Relaxed surfaces of BaZr4N6 (C2/c)

Miller indices refer to the conventional cell with roughly a = 18.4 Å, b = 6.6 Å, c = 5.7 Å, beta = 91.6°. A slab's termination, or an adsorbate's site, needn't be the most stable one. Unless it was free, the lattice is the bulk crystal's, which may come from another functional.

A (100) slab (4 Ba, 24 N and 16 Zr atoms), relaxed in r2SCAN:
44
Lattice="5.6836 0 0 0 6.5514 0 0 0 34.2189" pbc="T T F"
Ba 1.519 0.782 8.29
N 5.424 0.772 10.11
N 2.472 2.337 10.076
N 2.472 5.764 10.077
N 5.348 4.048 10.172
Zr 3.44 4.045 10.931
Zr 3.51 0.781 11.091
Zr 0.593 2.452 11.135
Zr 0.597 5.645 11.117
N 4.397 2.408 12.485
N 1.569 4.041 12.487
N 4.395 5.696 12.493
N 1.581 0.775 12.557
Zr 5.381 0.752 13.936
Zr 2.532 5.708 13.897
Zr 2.495 2.402 13.954
Zr 5.319 4.045 13.97
N 3.483 0.776 14.882
N 0.585 2.436 14.948
N 3.436 4.025 14.942
N 0.637 5.67 14.866
Ba 4.493 1.924 17.111
Ba 1.695 4.627 17.107
N 2.751 2.527 19.277
N 5.603 4.115 19.271
N 2.704 5.776 19.337
N 5.55 0.882 19.353
Zr 0.868 2.507 20.249
Zr 3.655 0.843 20.322
Zr 3.693 4.149 20.265
Zr 0.807 5.8 20.283
N 1.792 0.856 21.726
N 4.618 2.51 21.732
N 1.791 4.143 21.734
N 4.607 5.777 21.661
Zr 5.59 0.907 23.102
Zr 5.595 4.099 23.084
Zr 2.677 5.771 23.128
Zr 2.747 2.506 23.288
N 0.84 2.503 24.047
N 3.715 0.788 24.142
N 3.715 4.215 24.143
N 0.764 5.779 24.108
Ba 4.668 5.77 25.929

A (100) slab (4 Ba, 24 N and 16 Zr atoms), relaxed in r2SCAN with the first 18 atoms held:
44
Lattice="5.6836 0 0 0 6.5514 0 0 0 32.0557" pbc="T T F"
N 1.543 0.811 12.514
N 4.392 2.465 12.496
N 1.55 4.086 12.496
N 4.385 5.741 12.514
Zr 5.354 0.794 13.904
Zr 2.512 5.757 13.904
Zr 2.472 2.453 13.972
Zr 5.314 4.099 13.972
N 3.463 0.824 14.871
N 0.572 2.48 14.946
N 3.413 4.071 14.946
N 0.621 5.727 14.871
Ba 4.515 1.911 17.109
Ba 1.673 4.64 17.109
N 5.566 0.824 19.348
N 2.774 2.48 19.273
N 5.616 4.071 19.273
N 2.724 5.727 19.348
Ba 1.341 1.497 8.011
Ba 4.183 5.054 8.011
N 5.384 0.804 10.048
N 2.542 5.748 10.048
N 2.459 2.454 10.127
N 5.301 4.097 10.127
Zr 3.475 0.821 11.036
Zr 0.633 5.731 11.036
Zr 0.587 2.486 11.163
Zr 3.429 4.065 11.163
Zr 0.869 2.457 20.301
Zr 3.71 4.094 20.301
Zr 3.679 0.803 20.361
Zr 0.837 5.748 20.361
N 1.799 0.822 21.654
N 4.642 2.466 21.658
N 1.801 4.085 21.658
N 4.641 5.729 21.654
Zr 5.586 0.824 23.234
Zr 2.745 2.461 23.212
Zr 5.586 4.09 23.212
Zr 2.744 5.727 23.234
N 3.69 0.821 23.998
N 0.855 2.459 24.002
N 3.697 4.092 24.002
N 0.848 5.731 23.998
